Relaxed structures from a DFT study of the aqueous equilibrium [Ga(C2H7O7P2)(H2O)4]²⁺ ⇌ [Ga(C2H6O7P2)(H2O)4]⁺ + H⁺; ligand, in any protonation state: 1-hydroxyethane-1,1-diphosphonate

They can include metastable forms and fragments. Learned potentials proposed many of the starting structures.

A dissolved species (2 C, 1 Ga, 17 H, 12 O and 2 P atoms, charge +2, singlet), relaxed in B3LYP-D4 in a continuum of water:
34
pbc="F F F"
Ga -1.541 1.231 0.483
O 0.224 0.696 0.933
P 1.622 0.291 0.502
O 2.131 1.501 -0.396
O 2.542 -0.082 1.62
C 1.515 -1.189 -0.618
C 2.898 -1.517 -1.189
O 0.567 -0.977 -1.673
P 0.869 -2.604 0.382
O 1.247 -3.952 -0.352
O -0.588 -2.493 0.651
O 1.813 -2.67 1.636
H 2.825 -2.381 -1.864
H 3.612 -1.751 -0.39
H 3.277 -0.654 -1.757
O -3.441 1.838 0.096
O -0.874 3.089 0.03
O -2.227 -0.531 1.054
O -1.829 1.901 2.371
O -1.483 0.641 -1.422
H 3.072 1.481 -0.644
H 1.04 -0.739 -2.487
H 0.582 -4.28 -0.985
H 2.201 -1.777 1.875
H -3.691 1.969 -0.836
H -3.77 2.612 0.587
H 0.051 3.114 -0.275
H -1.397 3.598 -0.614
H -3.086 -0.793 0.684
H -1.581 -1.294 0.896
H -1.909 2.865 2.484
H -2.567 1.499 2.863
H -1.38 1.359 -2.07
H -0.723 0.002 -1.575

A dissolved species (2 C, 1 Ga, 15 H, 11 O and 2 P atoms, charge +2, singlet), relaxed in B3LYP-D4 in a continuum of water:
31
pbc="F F F"
Ga -0.47 1.422 -0.771
O -0.603 -0.385 -1.417
P 0.18 -1.644 -1.032
O -0.666 -2.902 -1.488
O 1.58 -1.763 -1.525
C 0.261 -1.658 0.824
C 0.767 -2.994 1.365
O -1.036 -1.336 1.33
P 1.412 -0.272 1.213
O 0.844 1.004 0.643
O 1.695 -0.163 2.747
O 2.824 -0.656 0.66
H 1.755 -3.241 0.958
H 0.839 -2.946 2.463
H 0.058 -3.788 1.089
O -2.01 1.046 0.472
O -0.331 3.329 -0.141
O 1.006 1.822 -2.075
O -1.814 2.029 -2.15
H -1.633 -2.829 -1.392
H -1.09 -1.569 2.273
H 1.021 0.292 3.287
H 2.744 -1.066 -0.243
H -1.835 0.184 0.932
H -2.154 1.714 1.165
H -1.125 3.882 -0.25
H -0.023 3.453 0.775
H 0.981 1.321 -2.909
H 1.154 2.755 -2.307
H -2.732 2.127 -1.842
H -1.601 2.833 -2.655

A dissolved species (2 C, 1 Ga, 17 H, 12 O and 2 P atoms, charge +2, singlet), relaxed in B3LYP-D4 in a continuum of water:
34
pbc="F F F"
Ga -1.692 0.818 0.692
O 0.106 1.264 0.27
P 1.572 0.874 0.185
O 2.315 2.069 -0.558
O 2.304 0.586 1.453
C 1.73 -0.623 -0.918
C 3.054 -0.584 -1.688
O 0.616 -0.623 -1.815
P 1.648 -2.141 0.147
O 2.179 -3.366 -0.697
O 0.281 -2.368 0.69
O 2.804 -1.986 1.2
H 3.147 -1.484 -2.312
H 3.911 -0.545 -1.001
H 3.076 0.303 -2.335
O -3.658 0.461 1.07
O -1.851 -0.415 -0.877
O -1.7 2.031 2.31
O -2.261 2.44 -0.384
O -1.214 -0.668 1.896
H 1.821 2.48 -1.289
H 0.782 -1.228 -2.558
H 1.497 -3.875 -1.171
H 2.81 -1.044 1.545
H -4.191 1.215 1.379
H -4.18 0.013 0.381
H -0.95 -0.569 -1.287
H -2.436 -0.106 -1.589
H -2.221 2.85 2.243
H -1.937 1.617 3.159
H -1.632 2.704 -1.079
H -3.14 2.4 -0.8
H -1.97 -1.139 2.285
H -0.62 -1.363 1.454

A dissolved species (2 C, 1 Ga, 15 H, 11 O and 2 P atoms, charge +2, singlet), relaxed in B3LYP-D4 in a continuum of water:
31
pbc="F F F"
Ga 0.553 -1.561 0.258
O -0.392 -0.81 -1.251
P -0.524 0.635 -1.738
O -1.82 0.73 -2.642
O 0.64 1.235 -2.446
C -0.819 1.67 -0.223
C -1.234 3.096 -0.578
O -1.801 1.012 0.581
P 0.799 1.614 0.659
O 1.118 0.176 0.987
O 1.858 2.323 -0.246
O 0.803 2.522 1.931
H -0.475 3.587 -1.202
H -2.185 3.07 -1.128
H -1.368 3.684 0.342
O 2.286 -1.661 -0.762
O -1.09 -1.462 1.412
O 0.078 -3.379 -0.469
O 1.485 -2.472 1.799
H -2.581 0.194 -2.352
H -2.155 1.632 1.243
H 1.728 2.069 -1.201
H 0.398 2.146 2.736
H 2.587 -2.548 -1.03
H 3.051 -1.213 -0.36
H -1.535 -0.592 1.227
H -1.747 -2.158 1.24
H 0.021 -4.117 0.164
H -0.718 -3.421 -1.029
H 0.92 -2.825 2.51
H 2.119 -3.174 1.568

A dissolved species with 12 outer waters (2 C, 1 Ga, 39 H, 23 O and 2 P atoms, charge +2, singlet), relaxed in B3LYP-D4 in a continuum of water:
67
pbc="F F F"
Ga 0.258 -0.821 -0.762
O 0.2 0.331 -2.293
P 0.247 1.831 -2.599
O -1.107 2.225 -3.313
O 1.414 2.273 -3.415
C 0.204 2.723 -0.967
C 0.431 4.222 -1.169
O -1.08 2.446 -0.402
P 1.45 2.001 0.188
O 1.055 0.551 0.439
O 2.887 2.177 -0.359
O 1.472 2.847 1.486
H 1.435 4.417 -1.567
H -0.314 4.619 -1.874
H 0.324 4.75 -0.211
O 2.149 -1.398 -1.248
O -1.596 -0.183 -0.244
O -0.544 -2.301 -1.859
O 0.292 -2.06 0.817
H -1.893 1.657 -3.044
H -1.318 3.081 0.333
H 3.203 1.59 -1.182
H 0.759 2.746 2.224
H 2.157 -2.163 -1.899
H 2.631 -1.709 -0.436
H -1.55 0.789 -0.052
H -2.09 -0.664 0.484
H -1.095 -2.917 -1.313
H -1.09 -2.02 -2.664
H -0.289 -2.854 0.724
H 1.215 -2.346 1.057
O -1.512 -1.902 3.829
H -1.178 -2.807 3.936
H -1.964 -1.7 4.664
O 0.388 0.002 3.173
H 0.457 0.025 2.198
H -0.259 -0.707 3.39
O -1.91 -1.563 -3.957
H -2.545 -2.233 -4.253
H -2.453 -0.82 -3.604
O 3.518 0.81 -2.348
H 3.1 -0.044 -2.099
H 2.871 1.242 -2.954
O -0.219 2.562 3.363
H 0.106 2.956 4.188
H -0.107 1.573 3.454
O 3.097 -0.568 3.215
H 3.422 -0.919 4.059
H 2.138 -0.384 3.357
O -1.857 3.967 1.639
H -1.424 3.479 2.375
H -2.81 3.867 1.786
O 1.84 -3.343 -2.998
H 2.156 -4.223 -2.737
H 0.89 -3.329 -2.767
O -3.003 0.536 -2.588
H -2.691 0.219 -1.713
H -3.925 0.81 -2.473
O -2.916 -1.649 1.5
H -2.496 -1.724 2.393
H -3.852 -1.446 1.651
O 2.914 -2.307 1.172
H 3.085 -1.704 1.947
H 3.418 -3.119 1.329
O -1.731 -3.684 0.119
H -1.996 -4.604 0.263
H -2.369 -3.111 0.607

A dissolved species with 12 outer waters (2 C, 1 Ga, 41 H, 24 O and 2 P atoms, charge +2, singlet), relaxed in B3LYP-D4 in a continuum of water:
70
pbc="F F F"
Ga -0.808 0.946 0.365
O 0.895 1.858 0.285
P 2.367 2.095 0.029
O 2.489 3.184 -1.121
O 3.194 2.511 1.206
C 3.127 0.543 -0.664
C 4.492 0.861 -1.286
O 2.229 0.029 -1.647
P 3.327 -0.681 0.721
O 4.367 -1.766 0.304
O 2.018 -1.254 1.155
O 4.104 0.113 1.844
H 4.941 -0.056 -1.691
H 5.18 1.286 -0.543
H 4.363 1.583 -2.103
O -2.562 -0.002 0.343
O -0.188 -0.502 -0.848
O -1.574 2.361 1.533
O -1.391 2.063 -1.241
O -0.135 0.019 1.987
H 1.85 3.011 -1.864
H 2.641 -0.713 -2.188
H 4.034 -2.586 -0.214
H 3.862 1.089 1.832
H -3.292 0.249 0.974
H -2.562 -0.985 0.193
H 0.743 -0.356 -1.183
H -0.761 -0.734 -1.622
H -2.415 2.776 1.19
H -1.816 2 2.436
H -0.668 2.113 -1.929
H -2.178 1.711 -1.687
H -0.715 -0.689 2.389
H 0.729 -0.427 1.759
O -4.418 5.609 2.238
H -5.194 6.126 1.971
H -3.678 6.236 2.191
O 0.013 -3.266 0.982
H 0.672 -2.543 0.921
H -0.734 -3.008 0.395
O 3.196 -1.95 -3.08
H 3.323 -2.697 -2.448
H 2.538 -2.26 -3.721
O -4.48 0.912 1.95
H -4.506 1.817 1.554
H -5.383 0.563 1.915
O -1.797 -1.412 -2.809
H -1.365 -1.85 -3.559
H -2.464 -0.827 -3.201
O 0.72 2.154 -2.896
H 1.173 1.289 -2.838
H 0.655 2.37 -3.839
O 3.632 -3.788 -1.087
H 2.851 -4.327 -0.763
H 4.363 -4.414 -1.21
O 1.544 -5.185 -0.203
H 1.041 -5.58 -0.932
H 0.925 -4.534 0.219
O -1.429 -2.038 3.051
H -0.973 -2.653 2.431
H -2.369 -2.1 2.819
O -2.353 -2.581 -0.355
H -3.084 -3.21 -0.259
H -2.28 -2.385 -1.314
O -3.952 3.342 0.823
H -4.122 3.493 -0.119
H -4.15 4.199 1.284
O -2.485 1.316 3.817
H -2.017 0.489 4.01
H -3.305 1.041 3.35
